Relaxed surfaces of SbBrBa2 (Fd-3m)

Miller indices refer to the conventional cell with roughly a = 13.9 Å. A slab's termination, or an adsorbate's site, needn't be the most stable one. Unless it was free, the lattice is the bulk crystal's, which may come from another functional.

A (100) slab (16 Ba, 8 Br and 8 Sb atoms), relaxed in r2SCAN+rVV10:
32
Lattice="9.8313 0 0 0 9.8313 0 0 0 26.3945" pbc="T T F"
Sb 4.957 0 7.933
Sb 9.79 0 7.933
Ba 7.373 2.291 8.031
Ba 7.373 7.54 8.031
Ba 2.458 2.301 8.073
Br 5.057 4.916 8.12
Br 9.69 4.916 8.12
Ba 2.458 7.53 8.073
Ba 0.122 0 11.346
Ba 4.794 0 11.346
Br 7.373 2.44 11.448
Sb 2.458 2.455 11.448
Sb 2.458 7.376 11.448
Br 7.373 7.391 11.448
Ba 0.118 4.916 11.546
Ba 4.797 4.916 11.546
Ba 2.458 2.576 14.848
Ba 2.458 7.255 14.848
Br 4.933 0 14.947
Br 9.814 0 14.947
Sb 4.918 4.916 14.947
Sb 9.829 4.916 14.947
Ba 7.373 2.58 15.048
Ba 7.373 7.252 15.048
Br 2.458 2.316 18.275
Ba 5.072 4.916 18.322
Ba 9.675 4.916 18.322
Br 2.458 7.515 18.275
Ba 5.083 0 18.364
Ba 9.664 0 18.364
Sb 7.373 2.417 18.461
Sb 7.373 7.415 18.461

A (311) slab (24 Ba, 12 Br and 12 Sb atoms), relaxed in r2SCAN+rVV10 with the first 20 atoms held:
48
Lattice="9.8313 0 0 -4.9156 16.3033 0 0 0 30.4722" pbc="T T F"
Ba -0.118 3 13.065
Ba 5.034 3 13.065
Ba 2.458 11.258 13.115
Ba -2.458 11.187 13.266
Br 2.458 5.187 14.188
Sb 7.373 5.187 14.188
Sb 0 13.339 14.188
Sb 4.916 13.339 14.188
Ba 2.458 15.491 15.11
Ba -0.118 7.375 15.312
Ba 5.034 7.375 15.312
Ba -2.458 15.42 15.261
Br 0 1.482 16.284
Br 4.916 1.482 16.284
Sb -2.458 9.634 16.284
Br 2.458 9.634 16.284
Ba 7.373 3.848 17.307
Ba -0.118 11.893 17.257
Ba 5.034 11.893 17.257
Ba 2.458 3.776 17.458
Br 0.213 0.382 8.355
Ba 7.569 2.516 9.163
Ba 2.396 2.581 9.174
Sb 4.936 4.564 10.022
Sb 0.102 4.689 10.112
Sb 2.27 12.46 10.075
Ba 2.546 6.802 10.878
Ba 4.567 14.703 10.92
Ba 7.389 6.646 11.108
Ba 0.174 14.739 11.11
Sb 7.346 0.775 12.096
Br 2.468 0.85 12.2
Br 0.082 8.776 12.381
Br 4.9 8.808 12.357
Br 2.468 14.347 18.362
Sb 0.042 5.87 18.48
Sb 4.907 5.979 18.522
Sb -2.491 14.072 18.48
Ba 2.375 8.086 19.18
Ba -0.19 16.228 19.331
Ba -4.74 16.266 19.325
Ba -2.298 8.115 19.398
Br 0.226 10.193 20.138
Br 7.373 2.108 20.309
Sb 2.476 2.176 20.575
Ba -0.059 4.214 21.325
Ba 4.999 4.258 21.312
Br 7.41 6.178 22.348

A (210) slab (32 Ba, 16 Br and 16 Sb atoms), relaxed in r2SCAN+rVV10:
64
Lattice="13.9035 0 0 -6.9518 15.5446 0 0 0 26.9051" pbc="T T F"
Sb 3.694 12.401 7.928
Sb 6.861 4.899 7.956
Ba 10.176 4.92 8.04
Br -0.06 4.758 8.146
Ba 0.271 12.561 8.092
Ba 3.587 4.888 8.182
Ba 6.871 12.568 8.177
Br -3.7 12.674 8.27
Sb 10.343 7.814 9.522
Ba 6.995 7.693 9.646
Ba 3.402 15.327 9.633
Sb 0.008 15.517 9.571
Ba 3.667 0.012 9.729
Ba -0.15 7.726 9.729
Br -6.829 15.411 9.709
Br 3.52 7.713 9.873
Ba 6.883 3.086 10.802
Sb 3.442 3.127 10.99
Br 10.406 3.141 10.988
Sb 0.031 10.877 11.014
Ba 3.417 10.973 10.982
Ba -3.358 10.794 11.073
Br 6.997 10.952 11.063
Ba 0.025 3.159 11.153
Ba 0.115 13.927 12.546
Ba 10.466 6.37 12.635
Sb -0.034 6.178 12.725
Br 6.923 6.216 12.711
Sb 3.498 13.933 12.717
Br -3.446 14.035 12.712
Ba 3.364 6.057 12.788
Ba 6.88 14.014 12.873
Ba -0.071 9.303 14.032
Ba 3.364 1.715 14.117
Sb -0.034 1.595 14.18
Br 6.923 1.556 14.195
Br 3.506 9.281 14.193
Sb -3.454 9.384 14.188
Ba 10.466 1.402 14.27
Ba 7.067 9.39 14.36
Ba 0.025 4.613 15.752
Br 0.046 12.365 15.842
Ba 3.594 12.523 15.832
Sb 3.442 4.645 15.915
Br 10.406 4.632 15.917
Ba -3.535 12.344 15.923
Sb 6.983 12.44 15.891
Ba 6.883 4.687 16.103
Br 3.52 0.06 17.033
Ba 13.753 0.046 17.176
Ba 3.667 7.761 17.176
Br 0.123 7.906 17.197
Ba 6.995 0.08 17.259
Sb 6.96 7.8 17.334
Ba -3.549 7.989 17.272
Sb 3.391 15.503 17.383
Br 3.252 10.643 18.635
Ba 3.587 2.884 18.723
Ba -0.081 10.749 18.728
Br -0.06 3.014 18.759
Ba 7.223 10.756 18.813
Sb 6.861 2.873 18.949
Ba 10.176 2.852 18.865
Sb -3.258 10.916 18.977
